Relaxed surfaces of GaSb3O6 (P21/c)

Miller indices refer to the conventional cell with roughly a = 23.0 Å, b = 4.8 Å, c = 5.5 Å, beta = 94.8°. A slab's termination, or an adsorbate's site, needn't be the most stable one. Unless it was free, the lattice is the bulk crystal's, which may come from another functional.

A (100) slab (4 Ga, 24 O and 12 Sb atoms), relaxed in r2SCAN+rVV10 with the first 22 atoms held:
40
Lattice="4.8468 0 0 0 5.5011 0 0 0 35.7259" pbc="T T F"
O 3.169 2.567 11.897
O 4.101 5.318 11.897
O 1.678 1.008 13.313
O 0.745 3.758 13.313
Sb 0.185 0.007 14.177
Sb 2.238 2.757 14.177
O 1.194 1.903 15.69
O 1.229 4.653 15.69
Sb 0.177 2.721 17.231
Sb 2.246 5.472 17.231
O 0.742 0.972 18.07
O 1.681 3.723 18.07
O 4.079 2.485 19.563
O 3.192 5.235 19.563
Sb 4.711 0.757 20.377
Sb 2.559 3.507 20.377
O 3.629 1.357 21.972
O 3.642 4.107 21.972
Ga 3.207 0.016 23.283
Ga 4.063 2.767 23.283
O 1.368 0.139 23.603
O 1.055 2.889 23.603
O 3.123 0.037 7.131
O 4.147 2.788 7.131
Sb 4.625 1.045 7.9
Sb 2.646 3.795 7.9
O 3.767 1.673 9.569
O 3.503 4.423 9.569
Sb 2.624 0.818 11.024
Sb 4.646 3.568 11.024
O 3.474 1.508 24.545
O 3.796 4.259 24.545
Ga 1.636 1.637 24.863
Ga 0.787 4.387 24.863
O 1.131 0.322 26.159
O 1.293 3.073 26.159
Sb 0.18 0.741 27.85
Sb 2.243 3.492 27.85
O 1.672 1.777 28.59
O 0.751 4.527 28.59

A (100) slab (4 Ga, 24 O and 12 Sb atoms), relaxed in r2SCAN+rVV10:
40
Lattice="4.8468 0 0 0 5.5011 0 0 0 35.802" pbc="T T F"
O 1.724 0.74 7.166
O 0.699 3.491 7.166
Sb 2.199 2.483 7.937
Sb 0.224 5.234 7.937
O 1.343 1.852 9.605
O 1.08 4.603 9.605
Sb 0.194 2.691 11.064
Sb 2.229 5.441 11.064
O 0.776 0.962 11.941
O 1.647 3.712 11.941
O 4.072 2.466 13.377
O 3.198 5.216 13.377
Sb 4.711 0.741 14.206
Sb 2.56 3.492 14.206
O 3.622 1.358 15.795
O 3.648 4.108 15.795
Ga 3.206 0.017 17.108
Ga 4.064 2.768 17.108
O 1.368 0.137 17.432
O 1.056 2.888 17.432
O 3.479 1.512 18.369
O 3.791 4.262 18.369
Ga 1.64 1.632 18.694
Ga 0.783 4.382 18.694
O 1.225 0.291 20.007
O 1.199 3.042 20.007
Sb 0.136 0.908 21.596
Sb 2.287 3.659 21.596
O 1.649 1.934 22.425
O 0.775 4.684 22.425
O 4.07 0.687 23.861
O 3.2 3.438 23.861
Sb 2.618 1.709 24.738
Sb 4.652 4.46 24.738
O 3.767 2.548 26.197
O 3.504 5.298 26.197
Sb 4.623 1.916 27.865
Sb 2.647 4.667 27.865
O 3.123 0.909 28.636
O 4.147 3.659 28.636

A (210) slab (12 Ga, 72 O and 36 Sb atoms), relaxed in r2SCAN+rVV10:
120
Lattice="5.5011 0 0 -1.926 24.9027 0 0 0 26.484" pbc="T T F"
O 2.851 21.096 6.143
Ga -1.193 21.707 7.001
O 0.014 20.312 7.114
Sb 3.64 3.641 7.152
O -0.158 2.646 7.264
Sb 3.593 16.574 7.388
O 0.34 22.813 7.426
Sb -0.037 10.203 7.523
Ga 1.636 21.392 7.461
O 3.776 9.166 7.685
Sb 0.916 24.749 7.759
O -0.23 15.726 7.898
O 3.129 22.726 8.088
O 2.649 2.263 8.195
Sb 0.778 6.392 8.382
O 3.963 18.167 8.465
O 4.357 4.761 8.593
O 0.944 8.839 8.592
O 1.11 0.175 8.709
O 1.622 4.577 8.717
Sb 2.738 13.005 8.67
Ga 0.029 19.401 8.733
O 2.568 15.609 8.798
O 1.916 11.182 8.901
O -0.803 11.368 8.911
O 1.223 17.962 8.946
Sb 0.851 2.714 8.956
O 1.643 20.489 9.124
O 2.51 6.966 9.307
Sb 2.74 9.353 9.344
O 1.872 24.615 9.517
O 1.038 13.59 9.603
Sb 0.787 16.093 9.556
Ga 2.74 19.08 9.585
Sb 3.626 23.686 9.727
O -1.109 20.136 10.009
O -0.206 6.561 10.112
Sb 3.533 5.573 10.277
O 3.715 13.15 10.409
Sb -0.006 12.226 10.578
O 2.765 18.539 11.371
Sb 3.602 1.545 11.49
O 5.333 0.527 11.631
Ga -1.118 19.63 11.796
Sb 0.002 8.218 11.863
O 3.743 7.206 12.019
Sb 3.459 14.885 12.097
O 0.006 18.203 12.198
O -0.29 13.914 12.371
Sb 0.933 22.595 12.373
O 2.619 0.153 12.528
O 0.362 20.685 12.623
Sb 0.827 4.313 12.74
Ga 1.637 19.279 12.651
O 3.107 20.622 12.796
O 1.016 6.821 12.851
O 1.665 2.497 13.029
O 4.422 2.584 12.998
Sb 2.729 11.028 13.146
O 2.456 13.548 13.215
Sb 0.846 0.668 13.338
O -0.807 23.051 13.269
O 4.654 9.112 13.486
O 1.91 9.199 13.455
O 2.559 4.875 13.633
Sb 2.748 7.383 13.744
O 4.043 15.977 13.688
Ga 0.012 17.32 13.833
O 1.287 15.913 13.861
O 0.956 11.542 13.956
Sb 0.716 14.003 14.111
O 1.939 22.684 14.113
O 1.643 18.395 14.285
Sb 3.691 21.713 14.387
O -0.168 4.49 14.465
Sb 3.573 3.477 14.621
Ga 2.767 16.968 14.688
O 3.743 11.169 14.853
Sb -0.027 10.151 14.994
O -1.116 18.059 15.113
Sb 1.655 24.372 15.906
O 3.435 23.448 16.075
Sb 0.042 6.123 16.207
O 3.781 5.135 16.372
O 2.758 16.463 16.475
Sb 3.524 12.913 16.757
Ga -1.091 17.519 16.899
Sb 0.862 20.505 16.928
O 0.612 23.009 16.881
O -0.223 11.984 16.967
Sb 0.835 2.343 17.14
O 1.065 4.73 17.177
O 0.006 16.11 17.36
Sb 2.724 8.982 17.528
O 0.426 18.636 17.537
O 4.378 0.328 17.573
O 1.659 0.514 17.582
O -0.919 20.989 17.686
O 1.953 7.119 17.767
O 2.465 11.521 17.775
Ga 1.62 17.198 17.751
Sb -1.089 23.594 17.814
O 2.631 2.857 17.892
O 4.719 6.935 17.891
O 3.187 18.431 18.019
Sb 2.797 5.304 18.102
O 0.926 9.433 18.289
O 4.021 13.872 18.396
O 1.879 20.873 18.586
Sb 0.733 11.85 18.725
O 5.3 2.53 18.799
Sb 3.612 1.493 18.961
Ga 0.013 15.206 19.023
O 1.309 13.786 19.058
Sb 3.558 20.024 19.096
O 3.733 9.05 19.22
Sb -0.065 8.055 19.332
O 1.635 16.286 19.37
Ga 2.842 14.892 19.483
O 4.299 15.502 20.341

A (010) slab (12 Ga, 72 O and 36 Sb atoms), relaxed in r2SCAN+rVV10:
120
Lattice="5.5011 0 0 -1.926 22.9386 0 0 0 28.5485" pbc="T T F"
O 3.443 0.107 6.761
Sb 3.659 19.011 7.041
Sb 3.611 6.932 7.198
O -1.486 20.967 7.209
Sb 0.81 9.889 7.27
Ga 0.07 22.147 7.335
O -0.219 6.009 7.741
O -0.176 18.435 7.846
O 2.471 10.832 7.851
Ga 2.722 22.265 7.879
O 0.778 0.435 7.965
O 4.354 8.563 8.024
O 1.248 20.83 8.008
O 1.599 8.282 8.09
O 2.647 6.065 8.716
O 2.652 18.634 8.709
O -0.167 10.758 8.784
Sb 0.827 6.734 9.225
Sb 2.85 3.719 9.302
Sb 3.529 10.004 9.271
Sb 0.871 19.348 9.265
Sb 0.034 13.017 9.566
Sb 2.787 16.103 9.605
Ga 0.751 0.7 9.811
O 2.718 22.499 9.763
O 1.091 4.46 9.989
O 2.244 1.991 10.172
O 3.764 12.182 10.153
O 1.057 16.971 10.164
O 5.01 2.001 10.412
O -0.796 14.557 10.618
O 1.955 14.572 10.598
O -0.024 22.432 10.648
Ga 3.513 0.69 10.697
O 3.84 4.39 10.912
O 1.023 12.197 11.085
O 3.785 16.92 11.118
Sb 0.066 3.584 11.493
Sb 0.045 16.081 11.633
Sb 2.763 13.044 11.651
Sb 3.609 6.835 12.028
Sb 3.505 19.22 11.978
Sb 0.818 9.856 12.057
O 3.531 0.444 12.537
Ga 0.006 22.198 12.496
O -0.159 5.96 12.56
O 2.559 10.748 12.61
O -0.27 18.472 12.656
O -1.451 20.917 12.907
O 4.412 8.383 13.027
O 1.665 8.34 13.088
O 1.289 20.911 13.073
O 0.783 0.479 13.305
Ga 2.759 22.215 13.405
O 2.611 5.957 13.513
O -0.179 10.748 13.541
O 2.487 18.51 13.559
Sb 0.853 6.76 14.076
Sb 3.571 9.894 14.095
Sb 0.742 19.308 14.161
Sb 2.833 3.63 14.388
Sb 0.004 13.045 14.453
Sb 2.722 16.178 14.472
O 1.088 4.429 14.99
O 3.754 12.19 15.008
O 0.964 16.982 15.036
Ga 0.816 0.723 15.143
O 2.792 22.46 15.243
O 2.286 2.028 15.476
O -0.837 14.555 15.521
O 1.91 14.598 15.461
O 5.026 2.021 15.641
O 3.845 4.466 15.893
O 1.016 12.191 15.939
O 3.734 16.978 15.989
O 0.044 22.495 16.012
Ga 3.569 0.74 16.053
Sb 2.757 13.083 16.491
Sb -0.034 16.104 16.521
Sb 0.07 3.718 16.571
Sb 3.53 6.858 16.915
Sb 0.812 9.895 16.898
Sb 3.509 19.355 17.055
O -0.21 6.018 17.43
O 2.552 10.741 17.463
O -0.265 18.548 17.636
O 3.599 0.507 17.901
O 4.371 8.382 17.931
Ga 0.062 22.249 17.852
O 1.62 8.367 17.95
O -1.435 20.938 18.137
O 2.518 5.968 18.385
O -0.189 10.757 18.395
O 1.331 20.948 18.377
O 2.484 18.479 18.56
Ga 2.824 22.238 18.737
O 0.857 0.44 18.785
Sb 0.788 6.836 18.944
Sb 3.541 9.922 18.983
Sb 0.725 19.219 19.246
Sb 2.704 3.591 19.284
Sb 0.046 12.934 19.277
Sb 2.748 16.204 19.323
O 0.923 4.304 19.84
O 3.742 12.18 19.764
O 0.928 16.874 19.832
O 2.327 2.109 20.541
O -0.779 14.376 20.524
O 1.976 14.657 20.459
O 2.797 22.504 20.584
Ga 0.853 0.674 20.67
O 3.751 4.504 20.703
O 1.104 12.107 20.697
O 3.794 16.93 20.808
Ga 3.505 0.792 21.213
O 5.061 1.971 21.34
Sb 2.765 13.049 21.278
Sb -0.036 16.006 21.35
Sb -0.084 3.927 21.507
O 0.132 22.831 21.787

A (110) slab (12 Ga, 72 O and 36 Sb atoms), relaxed in r2SCAN+rVV10 with the first 59 atoms held:
120
Lattice="5.5011 0 0 -1.926 23.445 0 0 0 29.4739" pbc="T T F"
O 3.723 15.219 11.388
O 2.603 4.024 11.5
O 1.673 6.446 11.55
O 4.423 6.453 11.515
O 2.567 8.871 11.567
Sb -0.029 14.281 11.768
Sb 2.818 1.586 11.882
O 2.889 20.762 11.92
Ga -1.118 22.053 11.915
Sb 0.854 4.728 12.226
O 0.139 20.697 12.226
O -0.183 8.679 12.48
O 0.292 23.246 12.611
O 3.043 23.249 12.598
O 1.09 2.251 12.669
Sb 3.507 17.294 12.724
Sb 3.568 7.718 12.85
Ga 1.633 21.876 12.752
O -0.266 16.367 13.175
O 3.841 2.068 13.537
Sb 0.007 10.717 13.862
Sb 0.068 1.141 13.987
O 2.485 16.184 14.042
Ga 0.016 20.004 13.959
O -1.394 18.631 14.113
O 1.357 18.634 14.1
O 3.758 9.756 14.231
Sb 2.721 13.707 14.485
O 1.51 21.183 14.486
Sb 0.757 16.849 14.829
Ga 2.767 19.827 14.796
O -1.24 21.118 14.792
Sb 3.604 4.154 14.944
O 1.008 9.564 15.144
O -0.848 11.982 15.196
O 1.903 11.989 15.162
O 0.972 14.411 15.211
O -0.148 3.216 15.323
Sb 0.818 7.141 15.583
Sb 2.757 10.292 15.87
O 3.723 14.217 16.131
O 2.603 3.022 16.242
O 1.673 5.444 16.292
O 4.423 5.451 16.257
O 2.567 7.869 16.31
Sb -0.029 13.279 16.51
Sb 2.818 0.584 16.624
O 2.889 19.76 16.662
Ga -1.118 21.051 16.657
Sb 0.854 3.726 16.968
O 0.139 19.695 16.968
O -0.183 7.677 17.222
O 3.043 22.247 17.341
O 1.09 1.249 17.411
O 0.292 22.244 17.353
Sb 3.507 16.292 17.466
Ga 1.633 20.874 17.495
Sb 3.568 6.716 17.592
O -0.266 15.365 17.917
O 2.898 22.126 6.37
Ga -1.161 22.959 7.041
O 2.316 0.712 7.13
Sb 2.706 2.665 7.174
O 0.085 21.649 7.378
Ga 1.686 22.765 7.567
O 5.068 0.737 7.863
O 1.034 3.139 8.034
Sb 3.597 18.21 8.031
O -0.225 17.357 8.543
O 3.723 2.85 8.871
Ga 0.056 21.052 9.145
Sb -0.017 11.696 9.191
O -1.464 19.754 9.164
Sb -0.008 2.029 9.306
O 2.545 17.247 9.423
O 1.625 22.209 9.398
O 3.792 10.719 9.544
O 1.311 19.667 9.454
Sb 2.727 14.694 9.739
Ga 2.764 20.871 10.027
O -1.171 22.119 10.061
Sb 3.61 5.153 10.213
Sb 0.787 17.847 10.167
O -0.807 13.101 10.324
O 1.92 12.945 10.364
O 0.972 10.565 10.501
O 1.012 15.419 10.527
O -0.164 4.198 10.591
Sb 0.81 8.145 10.834
Sb 2.763 11.233 11.14
O 3.841 1.065 18.289
Sb 0.018 9.666 18.593
Sb 0.087 0.133 18.751
O 2.467 15.188 18.781
O -1.396 17.592 18.838
Ga 0.021 19.075 18.798
O 3.755 8.754 18.96
O 1.356 17.703 19.082
Sb 2.727 12.712 19.226
O 1.528 20.236 19.222
Ga 2.843 18.953 19.336
Sb 3.579 3.04 19.628
Sb 0.745 15.809 19.587
O -1.242 19.966 19.757
O 1.034 8.515 19.851
O 1.927 10.985 19.948
O 0.941 13.378 19.868
O -0.114 2.242 19.966
O -0.799 10.851 20.038
Sb 0.8 6.18 20.311
Sb 2.775 9.261 20.625
O 3.747 13.22 20.832
O 2.529 1.962 20.877
O 2.595 6.827 20.945
O 4.357 4.258 21.111
O 1.606 4.51 21.224
Sb -0.057 12.261 21.185
Sb 0.863 2.728 21.637
O -0.259 6.711 21.866
Sb 3.581 5.672 22.242
